Relaxed structures from a DFT study of these cases:
- a 2-atom Ag cluster on α-cristobalite SiO2(101) with 4.9 single silanols per nm²
- a single Ag adatom on α-cristobalite SiO2(101) with 4.9 single silanols per nm²
- a 3-atom Ag cluster on α-cristobalite SiO2(101) with 4.9 single silanols per nm²
- a 4-atom Ag cluster on α-cristobalite SiO2(101) with 4.9 single silanols per nm²
- a 5-atom Ag cluster on α-cristobalite SiO2(101) with 4.9 single silanols per nm²
- a 6-atom Ag cluster on α-cristobalite SiO2(101) with 4.9 single silanols per nm²

They can include metastable forms and reference structures, such as a clean host or a free molecule. Learned potentials proposed many of the starting structures, and made any amorphous part.

A clean slab (H16O64Si32), relaxed in rev-vdW-DF2 with the first 40 atoms held:
112
Lattice="12.8567 0 0 -2.0524 12.6918 0 0 0 26.8" pbc="T T F"
H 7.08 2.814 2
H 3.353 5.987 2
H -0.375 9.16 2
H 8.755 12.333 2
H 1.73 0.184 2.474
H 10.859 3.357 2.474
H 7.132 6.53 2.474
H 3.405 9.703 2.474
O 5.86 1.102 3.332
O 2.133 4.275 3.332
O 11.262 7.448 3.332
O 7.535 10.621 3.332
Si 6.589 2.542 3.355
Si 2.862 5.715 3.355
Si -0.866 8.888 3.355
Si 8.264 12.061 3.355
Si 2.254 0.295 3.843
O 9.267 0.518 3.773
Si 11.383 3.467 3.843
O 5.539 3.691 3.773
Si 7.656 6.64 3.843
O 1.812 6.864 3.773
Si 3.929 9.813 3.843
O 10.941 10.037 3.773
O 0 2.816 3.898
O 9.129 5.989 3.898
O 5.402 9.162 3.898
O 1.675 12.335 3.898
Si 5.232 0.017 4.345
O 2.383 1.84 4.29
Si 1.505 3.19 4.345
O 11.512 5.013 4.29
Si 10.634 6.363 4.345
O 7.785 8.186 4.29
Si 6.907 9.536 4.345
O 4.058 11.359 4.29
O 7.806 2.578 4.414
O 4.078 5.75 4.414
O 0.351 8.923 4.414
O 9.481 12.096 4.414
Si 9.106 1.715 4.873
O 10.415 2.675 4.89
Si 5.379 4.888 4.873
O 6.688 5.848 4.89
Si 1.652 8.061 4.873
O 2.961 9.021 4.89
Si 10.781 11.234 4.873
O -0.766 12.194 4.89
O 5.25 0.665 5.834
O 1.523 3.838 5.834
O 10.652 7.011 5.834
O 6.925 10.184 5.834
O 8.905 1.138 6.382
O 5.177 4.311 6.382
O 1.45 7.484 6.382
O 10.579 10.657 6.382
Si 4.562 0.426 7.279
O 0.051 2.169 7.264
Si 0.835 3.599 7.279
O 9.18 5.342 7.264
Si 9.964 6.772 7.279
O 5.453 8.515 7.264
Si 6.237 9.945 7.279
O 1.726 11.688 7.264
O 3.53 1.64 7.6
O -0.198 4.813 7.6
O 8.932 7.986 7.6
O 5.205 11.159 7.6
Si 9.382 1.347 7.93
Si 5.655 4.52 7.93
Si 1.927 7.693 7.93
Si 11.057 10.866 7.93
O 10.855 0.716 8.183
O 7.128 3.889 8.183
O 3.401 7.062 8.183
O -0.327 10.235 8.183
O 9.527 2.92 8.311
O 5.799 6.093 8.311
O 2.072 9.266 8.311
O -1.655 12.439 8.311
O 5.718 0.469 8.426
Si 12.404 1.127 8.424
O 1.991 3.641 8.426
Si 8.677 4.3 8.424
O 11.12 6.814 8.426
Si 4.95 7.473 8.424
O 7.393 9.987 8.426
Si 1.222 10.646 8.424
Si 3.307 2.749 8.779
Si -0.421 5.922 8.779
Si 8.709 9.095 8.779
Si 4.982 12.268 8.779
O 8.32 0.567 8.889
O 4.593 3.74 8.889
O 0.866 6.913 8.889
O 9.995 10.086 8.889
O -0.227 1.829 9.892
O 8.902 5.001 9.892
O 5.175 8.174 9.892
O 1.448 11.347 9.892
H 0.69 1.782 10.232
O 2.93 2.002 10.191
H 9.819 4.955 10.232
O -0.797 5.175 10.191
H 6.092 8.128 10.232
O 8.332 8.348 10.191
H 2.365 11.301 10.232
O 4.605 11.521 10.191
H 3.305 1.116 10.344
H -0.422 4.289 10.344
H 8.707 7.462 10.344
H 4.98 10.635 10.344

A slab (AgH16O64Si32, net moment 1 μB), relaxed in rev-vdW-DF2 with the first 40 atoms held:
113
Lattice="12.8567 0 0 -2.0524 12.6918 0 0 0 26.8" pbc="T T F"
H 7.08 2.814 2
H 3.353 5.987 2
H -0.375 9.16 2
H 8.755 12.333 2
H 1.73 0.184 2.474
H 10.859 3.357 2.474
H 7.132 6.53 2.474
H 3.405 9.703 2.474
O 5.86 1.102 3.332
O 2.133 4.275 3.332
O 11.262 7.448 3.332
O 7.535 10.621 3.332
Si 6.589 2.542 3.355
Si 2.862 5.715 3.355
Si -0.866 8.888 3.355
Si 8.264 12.061 3.355
Si 2.254 0.294 3.843
O 9.267 0.518 3.774
Si 11.383 3.467 3.843
O 5.539 3.691 3.774
Si 7.656 6.64 3.843
O 1.812 6.864 3.774
Si 3.929 9.813 3.843
O 10.941 10.037 3.774
O 0 2.816 3.898
O 9.129 5.989 3.898
O 5.402 9.162 3.898
O 1.675 12.335 3.898
Si 5.232 0.017 4.345
O 2.383 1.84 4.29
Si 1.505 3.19 4.345
O 11.512 5.013 4.29
Si 10.634 6.363 4.345
O 7.785 8.186 4.29
Si 6.907 9.536 4.345
O 4.058 11.359 4.29
O 7.806 2.578 4.414
O 4.078 5.75 4.414
O 0.351 8.923 4.414
O 9.48 12.096 4.414
Si 9.102 1.714 4.869
O 10.415 2.67 4.892
Si 5.382 4.891 4.866
O 6.689 5.853 4.889
Si 1.652 8.059 4.872
O 2.959 9.023 4.89
Si 10.781 11.235 4.875
O -0.766 12.194 4.891
O 5.226 0.659 5.841
O 1.542 3.814 5.846
O 10.661 7.015 5.834
O 6.936 10.196 5.829
O 8.849 1.13 6.365
O 5.205 4.305 6.371
O 1.458 7.452 6.369
O 10.589 10.664 6.388
O 5.457 8.529 7.239
Si 4.58 0.447 7.313
O 0.058 2.158 7.282
Si 0.867 3.572 7.3
O 9.252 5.313 7.274
Si 10.005 6.758 7.292
Si 6.252 9.949 7.274
O 1.745 11.709 7.341
O -0.157 4.797 7.611
O 8.955 7.952 7.633
O 5.221 11.158 7.611
O 3.563 1.665 7.663
Si 9.396 1.306 7.891
Si 5.724 4.546 7.898
Si 1.963 7.661 7.908
Si 11.072 10.856 7.937
O 10.863 0.629 8.023
O 3.441 7.032 8.149
O 7.182 3.885 8.158
O -0.311 10.215 8.177
O 9.576 2.872 8.287
O 5.882 6.122 8.254
O 2.104 9.242 8.252
O 5.768 0.496 8.426
Si 12.374 1.098 8.4
Si 8.739 4.26 8.418
O 11.173 6.81 8.428
Si 4.983 7.47 8.392
O 7.411 9.97 8.417
Si 1.241 10.603 8.432
O -1.646 12.425 8.351
O 2.011 3.602 8.46
Si 3.381 2.804 8.822
Si -0.376 5.907 8.787
Si 8.724 9.083 8.787
Si 5.008 12.27 8.785
O 8.366 0.542 8.899
O 4.65 3.82 8.878
O 0.916 6.894 8.892
O 10.015 10.066 8.893
O 12.474 1.841 9.856
O 8.958 4.923 9.901
O 5.195 8.151 9.87
O 1.448 11.18 9.959
H 9.878 4.894 10.234
O -0.749 5.161 10.2
H 6.111 8.111 10.212
O 8.33 8.373 10.214
H 2.376 11.302 10.248
O 4.607 11.537 10.2
O 3.194 2.136 10.306
H -0.37 4.274 10.345
H 8.779 7.541 10.445
H 4.997 10.663 10.38
H 0.053 1.326 10.581
H 3.953 2.188 10.909
Ag -0.307 12.498 11.381

A slab (Ag2H16O64Si32), relaxed in r2SCAN+rVV10 with the first 40 atoms held:
114
Lattice="12.8567 0 0 -2.0524 12.6918 0 0 0 26.8" pbc="T T F"
H 7.08 2.814 2
H 3.353 5.987 2
H -0.375 9.16 2
H 8.755 12.333 2
H 1.73 0.184 2.474
H 10.859 3.357 2.474
H 7.132 6.53 2.474
H 3.405 9.703 2.474
O 5.86 1.102 3.332
O 2.133 4.275 3.332
O 11.262 7.448 3.332
O 7.535 10.621 3.332
Si 6.589 2.542 3.355
Si 2.862 5.715 3.355
Si -0.866 8.888 3.355
Si 8.264 12.061 3.355
Si 2.254 0.294 3.843
O 9.267 0.518 3.774
Si 11.383 3.467 3.843
O 5.539 3.691 3.774
Si 7.656 6.64 3.843
O 1.812 6.864 3.774
Si 3.929 9.813 3.843
O 10.941 10.037 3.774
O 0 2.816 3.898
O 9.129 5.989 3.898
O 5.402 9.162 3.898
O 1.675 12.335 3.898
Si 5.232 0.017 4.345
O 2.383 1.84 4.29
Si 1.505 3.19 4.345
O 11.512 5.013 4.29
Si 10.634 6.363 4.345
O 7.785 8.186 4.29
Si 6.907 9.536 4.345
O 4.058 11.359 4.29
O 7.806 2.578 4.414
O 4.078 5.75 4.414
O 0.351 8.923 4.414
O 9.48 12.096 4.414
Si 5.377 4.895 4.839
Si 9.102 1.718 4.855
O 10.408 2.671 4.866
O 6.683 5.846 4.867
Si 1.652 8.064 4.855
O 2.953 9.021 4.864
Si 10.779 11.238 4.858
O -0.774 12.193 4.865
O 5.248 0.658 5.826
O 1.547 3.8 5.841
O 10.664 6.976 5.838
O 6.937 10.188 5.82
O 5.153 4.312 6.324
O 8.873 1.159 6.352
O 1.476 7.485 6.354
O 10.587 10.675 6.361
O 5.517 8.496 7.22
Si 4.604 0.398 7.278
O 0.066 2.167 7.282
Si 0.889 3.56 7.291
O 9.278 5.304 7.326
Si 10.035 6.733 7.3
Si 6.281 9.923 7.266
O 1.775 11.672 7.26
O 3.58 1.6 7.638
O -0.097 4.794 7.621
O 9.001 7.929 7.626
O 5.242 11.104 7.623
Si 5.709 4.524 7.822
Si 9.392 1.313 7.879
Si 1.984 7.69 7.881
Si 11.076 10.864 7.897
O 10.863 0.675 8.019
O 7.158 3.841 7.978
O 3.46 7.072 8.098
O -0.305 10.247 8.106
O 5.864 6.081 8.212
O 9.52 2.865 8.324
O 2.088 9.255 8.26
O -1.672 12.423 8.31
O 5.778 0.432 8.391
Si 12.38 1.097 8.382
O 2.039 3.537 8.436
Si 8.673 4.24 8.387
O 11.208 6.772 8.417
Si 5.007 7.446 8.351
O 7.449 9.935 8.386
Si 1.238 10.623 8.383
O 8.376 0.502 8.841
Si 3.411 2.755 8.757
O 4.657 3.782 8.804
Si -0.32 5.912 8.771
O 0.954 6.901 8.847
Si 8.764 9.068 8.756
O 10.037 10.058 8.845
Si 5.026 12.236 8.768
O 8.783 4.961 9.848
O 5.224 8.105 9.823
O 12.573 1.697 9.876
O 1.409 11.29 9.855
H 12.394 2.628 10.043
O -0.538 5.126 10.18
H 6.126 8.075 10.169
O 8.403 8.348 10.174
H 2.307 11.329 10.21
O 4.639 11.537 10.183
O 3.451 2.126 10.266
H 8.749 7.459 10.314
H 5.064 10.704 10.412
H 2.915 1.352 10.468
H 8.38 4.43 10.57
H 11.505 5.315 10.655
Ag 5.793 2.422 10.942
Ag 8.117 2.466 11.958

A slab (Ag2H16O64Si32), relaxed in r2SCAN+rVV10 with the first 40 atoms held:
114
Lattice="12.8567 0 0 -2.0524 12.6918 0 0 0 26.8" pbc="T T F"
H 7.08 2.814 2
H 3.353 5.987 2
H -0.375 9.16 2
H 8.755 12.333 2
H 1.73 0.184 2.474
H 10.859 3.357 2.474
H 7.132 6.53 2.474
H 3.405 9.703 2.474
O 5.86 1.102 3.332
O 2.133 4.275 3.332
O 11.262 7.448 3.332
O 7.535 10.621 3.332
Si 6.589 2.542 3.355
Si 2.862 5.715 3.355
Si -0.866 8.888 3.355
Si 8.264 12.061 3.355
Si 2.254 0.294 3.843
O 9.267 0.518 3.774
Si 11.383 3.467 3.843
O 5.539 3.691 3.774
Si 7.656 6.64 3.843
O 1.812 6.864 3.774
Si 3.929 9.813 3.843
O 10.941 10.037 3.774
O 0 2.816 3.898
O 9.129 5.989 3.898
O 5.402 9.162 3.898
O 1.675 12.335 3.898
Si 5.232 0.017 4.345
O 2.383 1.84 4.29
Si 1.505 3.19 4.345
O 11.512 5.013 4.29
Si 10.634 6.363 4.345
O 7.785 8.186 4.29
Si 6.907 9.536 4.345
O 4.058 11.359 4.29
O 7.806 2.578 4.414
O 4.078 5.75 4.414
O 0.351 8.923 4.414
O 9.48 12.096 4.414
Si 1.653 8.067 4.849
Si 9.105 1.721 4.858
O 10.41 2.673 4.864
Si 5.373 4.891 4.851
O 6.68 5.842 4.865
O 2.953 9.024 4.863
Si 10.779 11.236 4.854
O -0.777 12.194 4.864
O 5.259 0.663 5.821
O 1.503 3.829 5.827
O 10.675 6.99 5.829
O 6.929 10.174 5.827
O 5.128 4.316 6.339
O 1.48 7.492 6.347
O 10.591 10.649 6.349
O 8.922 1.176 6.37
O 9.2 5.336 7.236
O 5.5 8.494 7.248
O 1.723 11.701 7.215
Si 4.578 0.416 7.256
O 0.081 2.178 7.289
Si 0.861 3.601 7.284
Si 10.001 6.743 7.27
Si 6.273 9.918 7.274
O 3.564 1.625 7.592
O -0.154 4.803 7.641
O 8.982 7.958 7.577
O 5.251 11.122 7.616
Si 9.37 1.376 7.916
Si 5.65 4.498 7.861
Si 1.963 7.728 7.875
Si 11.063 10.848 7.886
O 7.121 3.858 7.999
O 3.424 7.101 8.139
O -0.314 10.258 8.134
O 10.847 0.77 8.167
O 2.089 9.297 8.231
O -1.692 12.42 8.248
O 9.482 2.936 8.335
O 5.789 6.059 8.253
O 5.733 0.414 8.387
Si 12.402 1.107 8.38
O 2.041 3.627 8.385
Si 8.628 4.314 8.361
O 11.153 6.767 8.407
Si 4.978 7.449 8.381
O 7.438 9.937 8.398
Si 1.231 10.657 8.36
Si 3.341 2.74 8.747
Si 8.752 9.056 8.746
O 8.322 0.563 8.839
O 4.628 3.714 8.843
Si -0.352 5.95 8.765
O 0.889 6.983 8.822
O 10.021 10.058 8.838
Si 5.004 12.252 8.753
O 8.751 5.114 9.768
O 5.211 8.118 9.848
O 1.457 11.343 9.821
O -0.228 1.732 9.881
O 8.422 8.291 10.145
H 0.688 1.881 10.163
O 2.955 2.01 10.151
O -0.496 5.17 10.186
H 8.693 7.365 10.208
H 6.117 8.078 10.184
H 2.362 11.304 10.16
O 4.64 11.543 10.172
H 3.321 1.134 10.318
H 5.061 10.701 10.376
H 8.977 4.588 10.575
Ag 10.973 2.97 11.02
H -0.659 5.675 10.986
Ag 9.105 3.47 12.671

A slab (Ag2H16O64Si32), relaxed in r2SCAN+rVV10 with the first 40 atoms held:
114
Lattice="12.8567 0 0 -2.0524 12.6918 0 0 0 26.8" pbc="T T F"
H 7.08 2.814 2
H 3.353 5.987 2
H -0.375 9.16 2
H 8.755 12.333 2
H 1.73 0.184 2.474
H 10.859 3.357 2.474
H 7.132 6.53 2.474
H 3.405 9.703 2.474
O 5.86 1.102 3.332
O 2.133 4.275 3.332
O 11.262 7.448 3.332
O 7.535 10.621 3.332
Si 6.589 2.542 3.355
Si 2.862 5.715 3.355
Si -0.866 8.888 3.355
Si 8.264 12.061 3.355
Si 2.254 0.294 3.843
O 9.267 0.518 3.774
Si 11.383 3.467 3.843
O 5.539 3.691 3.774
Si 7.656 6.64 3.843
O 1.812 6.864 3.774
Si 3.929 9.813 3.843
O 10.941 10.037 3.774
O 0 2.816 3.898
O 9.129 5.989 3.898
O 5.402 9.162 3.898
O 1.675 12.335 3.898
Si 5.232 0.017 4.345
O 2.383 1.84 4.29
Si 1.505 3.19 4.345
O 11.512 5.013 4.29
Si 10.634 6.363 4.345
O 7.785 8.186 4.29
Si 6.907 9.536 4.345
O 4.058 11.359 4.29
O 7.806 2.578 4.414
O 4.078 5.75 4.414
O 0.351 8.923 4.414
O 9.48 12.096 4.414
Si 1.653 8.067 4.849
Si 9.105 1.721 4.858
O 10.41 2.672 4.864
Si 5.373 4.891 4.851
O 6.68 5.842 4.865
O 2.953 9.024 4.862
Si 10.779 11.236 4.854
O -0.777 12.194 4.864
O 5.26 0.664 5.82
O 1.504 3.828 5.827
O 10.676 6.99 5.829
O 6.929 10.174 5.826
O 5.128 4.316 6.339
O 1.481 7.491 6.347
O 10.591 10.649 6.348
O 8.921 1.178 6.37
O 9.201 5.335 7.234
O 5.5 8.496 7.249
O 1.722 11.704 7.214
Si 4.578 0.418 7.255
O 0.079 2.182 7.292
Si 0.863 3.603 7.285
Si 10.001 6.742 7.27
Si 6.273 9.92 7.274
O 3.566 1.628 7.589
O -0.149 4.809 7.64
O 8.983 7.958 7.577
O 5.253 11.124 7.616
Si 9.369 1.377 7.916
Si 5.65 4.498 7.86
Si 1.963 7.73 7.875
Si 11.064 10.849 7.886
O 7.121 3.858 7.998
O 3.423 7.103 8.142
O -0.314 10.259 8.134
O 10.846 0.769 8.166
O 2.09 9.3 8.227
O -1.692 12.421 8.246
O 9.482 2.936 8.338
O 5.788 6.059 8.252
O 5.732 0.416 8.387
Si 12.401 1.108 8.38
O 2.042 3.628 8.387
Si 8.629 4.314 8.361
O 11.151 6.766 8.409
Si 4.978 7.45 8.381
O 7.438 9.938 8.398
Si 1.231 10.659 8.358
Si 3.342 2.741 8.747
Si 8.752 9.057 8.745
O 8.321 0.565 8.841
O 4.629 3.715 8.844
Si -0.352 5.953 8.766
O 0.887 6.989 8.822
O 10.021 10.06 8.838
Si 5.004 12.254 8.753
O 8.749 5.117 9.766
O 5.214 8.116 9.849
O 1.459 11.344 9.82
O -0.233 1.729 9.884
O 2.957 2.008 10.149
O 8.425 8.293 10.145
H 0.682 1.884 10.164
O -0.494 5.171 10.185
H 8.694 7.366 10.208
H 6.12 8.075 10.184
H 2.364 11.301 10.16
O 4.637 11.544 10.171
H 3.323 1.133 10.317
H 5.066 10.709 10.384
H 8.978 4.596 10.576
Ag 10.977 2.958 11.032
H -0.704 5.666 10.981
Ag 9.131 3.528 12.686

A slab (Ag2H16O64Si32), relaxed in r2SCAN+rVV10 with the first 40 atoms held:
114
Lattice="12.8567 0 0 -2.0524 12.6918 0 0 0 26.8" pbc="T T F"
H 7.08 2.814 2
H 3.353 5.987 2
H -0.375 9.16 2
H 8.755 12.333 2
H 1.73 0.184 2.474
H 10.859 3.357 2.474
H 7.132 6.53 2.474
H 3.405 9.703 2.474
O 5.86 1.102 3.332
O 2.133 4.275 3.332
O 11.262 7.448 3.332
O 7.535 10.621 3.332
Si 6.589 2.542 3.355
Si 2.862 5.715 3.355
Si -0.866 8.888 3.355
Si 8.264 12.061 3.355
Si 2.254 0.294 3.843
O 9.267 0.518 3.774
Si 11.383 3.467 3.843
O 5.539 3.691 3.774
Si 7.656 6.64 3.843
O 1.812 6.864 3.774
Si 3.929 9.813 3.843
O 10.941 10.037 3.774
O 0 2.816 3.898
O 9.129 5.989 3.898
O 5.402 9.162 3.898
O 1.675 12.335 3.898
Si 5.232 0.017 4.345
O 2.383 1.84 4.29
Si 1.505 3.19 4.345
O 11.512 5.013 4.29
Si 10.634 6.363 4.345
O 7.785 8.186 4.29
Si 6.907 9.536 4.345
O 4.058 11.359 4.29
O 7.806 2.578 4.414
O 4.078 5.75 4.414
O 0.351 8.923 4.414
O 9.48 12.096 4.414
Si 10.782 11.239 4.85
Si 9.105 1.716 4.851
O 10.405 2.677 4.866
Si 5.378 4.893 4.854
O 6.682 5.847 4.866
Si 1.647 8.064 4.851
O 2.953 9.016 4.866
O -0.775 12.197 4.863
O 5.256 0.66 5.825
O 1.533 3.838 5.821
O 10.622 7.007 5.826
O 6.944 10.165 5.83
O 8.917 1.118 6.34
O 1.417 7.484 6.341
O 10.61 10.657 6.344
O 5.197 4.331 6.361
O 0.055 2.189 7.225
Si 4.603 0.409 7.276
Si 0.855 3.596 7.26
O 9.2 5.382 7.312
Si 9.986 6.805 7.293
O 5.471 8.524 7.251
Si 6.277 9.93 7.277
O 1.787 11.673 7.254
O 3.579 1.611 7.619
O -0.156 4.808 7.596
O 5.261 11.148 7.588
O 8.982 8.01 7.66
Si 9.408 1.33 7.869
Si 5.657 4.535 7.901
Si 1.939 7.671 7.862
Si -1.751 10.892 7.868
O 3.408 7.025 8.018
O 10.881 0.728 8.116
O -0.287 10.263 8.117
O 9.522 2.909 8.201
O 7.131 3.921 8.159
O 2.085 9.233 8.245
O -1.617 12.466 8.21
O 5.78 6.097 8.305
O 5.77 0.441 8.399
Si 12.425 1.126 8.355
O 2.013 3.598 8.39
Si 8.686 4.271 8.366
O 11.178 6.817 8.382
Si 4.924 7.473 8.357
O 7.421 9.954 8.419
Si 1.262 10.618 8.376
Si -0.382 5.929 8.746
Si 5.035 12.258 8.747
O 8.358 0.567 8.836
Si 3.336 2.743 8.754
O 4.608 3.741 8.84
O 0.913 6.894 8.846
Si 8.778 9.152 8.805
O 10.042 10.157 8.827
O -0.217 1.794 9.825
O 5.093 8.232 9.784
O 1.483 11.273 9.85
O 8.9 4.842 9.895
H 0.677 1.731 10.186
O 2.978 2.048 10.182
H 9.811 5.029 10.174
O -0.781 5.209 10.153
H 2.385 11.227 10.196
O 4.699 11.52 10.159
O 8.669 8.513 10.284
H 5.072 10.641 10.294
H 3.448 1.245 10.427
H -0.36 4.37 10.367
H 5.26 7.676 10.58
H 7.802 8.32 10.664
Ag 7.233 5.842 11.12
Ag 5.587 6.835 12.771

A slab (Ag2H16O64Si32), relaxed in r2SCAN+rVV10 with the first 40 atoms held:
114
Lattice="12.8567 0 0 -2.0524 12.6918 0 0 0 26.8" pbc="T T F"
H 7.08 2.814 2
H 3.353 5.987 2
H -0.375 9.16 2
H 8.755 12.333 2
H 1.73 0.184 2.474
H 10.859 3.357 2.474
H 7.132 6.53 2.474
H 3.405 9.703 2.474
O 5.86 1.102 3.332
O 2.133 4.275 3.332
O 11.262 7.448 3.332
O 7.535 10.621 3.332
Si 6.589 2.542 3.355
Si 2.862 5.715 3.355
Si -0.866 8.888 3.355
Si 8.264 12.061 3.355
Si 2.254 0.294 3.843
O 9.267 0.518 3.774
Si 11.383 3.467 3.843
O 5.539 3.691 3.774
Si 7.656 6.64 3.843
O 1.812 6.864 3.774
Si 3.929 9.813 3.843
O 10.941 10.037 3.774
O 0 2.816 3.898
O 9.129 5.989 3.898
O 5.402 9.162 3.898
O 1.675 12.335 3.898
Si 5.232 0.017 4.345
O 2.383 1.84 4.29
Si 1.505 3.19 4.345
O 11.512 5.013 4.29
Si 10.634 6.363 4.345
O 7.785 8.186 4.29
Si 6.907 9.536 4.345
O 4.058 11.359 4.29
O 7.806 2.578 4.414
O 4.078 5.75 4.414
O 0.351 8.923 4.414
O 9.48 12.096 4.414
Si 5.38 4.894 4.849
Si 9.1 1.718 4.852
O 10.408 2.669 4.865
O 6.68 5.851 4.862
Si 1.65 8.063 4.853
O 2.95 9.021 4.864
Si 10.78 11.24 4.857
O -0.772 12.191 4.864
O 5.23 0.655 5.827
O 1.545 3.813 5.831
O 10.659 7.003 5.825
O 6.936 10.184 5.819
O 8.856 1.146 6.341
O 5.207 4.319 6.347
O 1.462 7.473 6.346
O 10.595 10.695 6.37
O 0.081 2.159 7.247
O 9.235 5.318 7.242
O 5.451 8.531 7.211
Si 4.592 0.433 7.288
Si 0.875 3.569 7.274
Si 10.003 6.745 7.272
Si 6.256 9.936 7.255
O 1.754 11.705 7.297
O 3.585 1.64 7.646
O -0.147 4.783 7.579
O 8.977 7.945 7.611
O 5.244 11.146 7.59
Si 9.38 1.326 7.862
Si 5.693 4.558 7.874
Si 1.937 7.674 7.882
Si 11.044 10.888 7.916
O 10.852 0.688 7.995
O 7.154 3.93 8.133
O 3.417 7.084 8.128
O 5.822 6.128 8.226
O 2.04 9.248 8.237
O -0.334 10.283 8.161
O 9.518 2.887 8.258
O -1.701 12.446 8.345
O 5.774 0.454 8.387
Si 12.36 1.135 8.367
O 2.027 3.601 8.412
Si 8.708 4.278 8.378
O 11.168 6.768 8.394
Si 4.96 7.486 8.355
O 7.411 9.932 8.386
Si 1.22 10.623 8.377
Si -0.376 5.885 8.745
Si 5.021 12.258 8.748
O 8.361 0.54 8.845
Si 3.378 2.784 8.772
O 4.62 3.817 8.824
O 0.895 6.886 8.836
Si 8.732 9.072 8.751
O 9.999 10.072 8.841
O 12.48 1.93 9.779
O 8.938 4.955 9.842
O 5.184 8.173 9.817
O 1.438 11.235 9.885
O -0.707 5.128 10.146
O 3.232 2.006 10.191
H -0.435 4.202 10.216
H 9.84 4.909 10.186
H 6.085 8.126 10.164
O 8.368 8.357 10.168
H 2.351 11.395 10.171
O 4.636 11.526 10.151
H 5.002 10.65 10.317
H 8.77 7.503 10.357
H -0.148 1.407 10.586
H 2.904 2.474 10.963
Ag -0.195 12.446 11.051
Ag 0.069 0.38 12.743

A slab (Ag2H16O64Si32), relaxed in PBEsol with the first 40 atoms held:
114
Lattice="12.8567 0 0 -2.0524 12.6918 0 0 0 26.8" pbc="T T F"
H 7.08 2.814 2
H 3.353 5.987 2
H -0.375 9.16 2
H 8.755 12.333 2
H 1.73 0.184 2.474
H 10.859 3.357 2.474
H 7.132 6.53 2.474
H 3.405 9.703 2.474
O 5.86 1.102 3.332
O 2.133 4.275 3.332
O 11.262 7.448 3.332
O 7.535 10.621 3.332
Si 6.589 2.542 3.355
Si 2.862 5.715 3.355
Si -0.866 8.888 3.355
Si 8.264 12.061 3.355
Si 2.254 0.294 3.843
O 9.267 0.518 3.774
Si 11.383 3.467 3.843
O 5.539 3.691 3.774
Si 7.656 6.64 3.843
O 1.812 6.864 3.774
Si 3.929 9.813 3.843
O 10.941 10.037 3.774
O 0 2.816 3.898
O 9.129 5.989 3.898
O 5.402 9.162 3.898
O 1.675 12.335 3.898
Si 5.232 0.017 4.345
O 2.383 1.84 4.29
Si 1.505 3.19 4.345
O 11.512 5.013 4.29
Si 10.634 6.363 4.345
O 7.785 8.186 4.29
Si 6.907 9.536 4.345
O 4.058 11.359 4.29
O 7.806 2.578 4.414
O 4.078 5.75 4.414
O 0.351 8.923 4.414
O 9.48 12.096 4.414
Si 9.108 1.72 4.872
O 10.417 2.673 4.881
Si 5.375 4.89 4.867
O 6.687 5.842 4.881
Si 1.657 8.067 4.862
O 2.96 9.028 4.877
Si 10.782 11.233 4.866
O -0.773 12.197 4.881
O 5.267 0.667 5.826
O 1.474 3.821 5.843
O 10.677 6.97 5.846
O 6.936 10.177 5.832
O 8.926 1.186 6.401
O 5.124 4.331 6.371
O 1.498 7.508 6.374
O 10.596 10.635 6.366
O 1.694 11.707 7.209
Si 4.565 0.417 7.258
Si 0.836 3.628 7.319
O 9.185 5.313 7.268
Si 9.995 6.725 7.292
O 5.511 8.471 7.252
Si 6.272 9.908 7.28
O 0.037 2.204 7.356
O 3.549 1.637 7.575
O 8.963 7.948 7.571
O 5.23 11.108 7.606
O -0.161 4.844 7.694
Si 5.624 4.5 7.912
Si 1.963 7.758 7.915
Si 11.053 10.837 7.916
Si 9.345 1.368 7.965
O 7.098 3.853 8.064
O 3.424 7.129 8.217
O -0.319 10.262 8.203
O 10.824 0.764 8.259
O 5.772 6.057 8.338
O 2.102 9.332 8.278
O -1.706 12.417 8.265
O 5.716 0.417 8.404
Si 12.389 1.105 8.437
O 9.454 2.923 8.429
O 2.032 3.647 8.413
Si 8.61 4.315 8.421
Si 4.986 7.472 8.437
O 7.435 9.953 8.413
Si 1.228 10.689 8.399
O 11.119 6.768 8.46
Si 3.312 2.722 8.764
Si 8.735 9.036 8.758
Si 4.973 12.219 8.766
O 8.296 0.533 8.884
O 4.608 3.693 8.896
Si -0.361 5.986 8.853
O 0.883 7.024 8.859
O 10.013 10.037 8.876
O 8.74 5.131 9.83
O 1.487 11.423 9.844
O 5.272 8.193 9.88
O -0.184 1.666 9.969
O 2.879 1.934 10.138
O 8.354 8.25 10.144
H 2.421 11.382 10.147
H 3.205 1.016 10.234
H 0.765 1.828 10.192
H 8.628 7.308 10.186
H 6.214 8.165 10.162
O 4.576 11.471 10.168
H 4.915 10.563 10.291
O -0.409 5.384 10.353
H 9.086 4.632 10.628
H 11.608 5.081 10.771
Ag 11.153 2.789 11.196
Ag 9.724 4.158 12.764
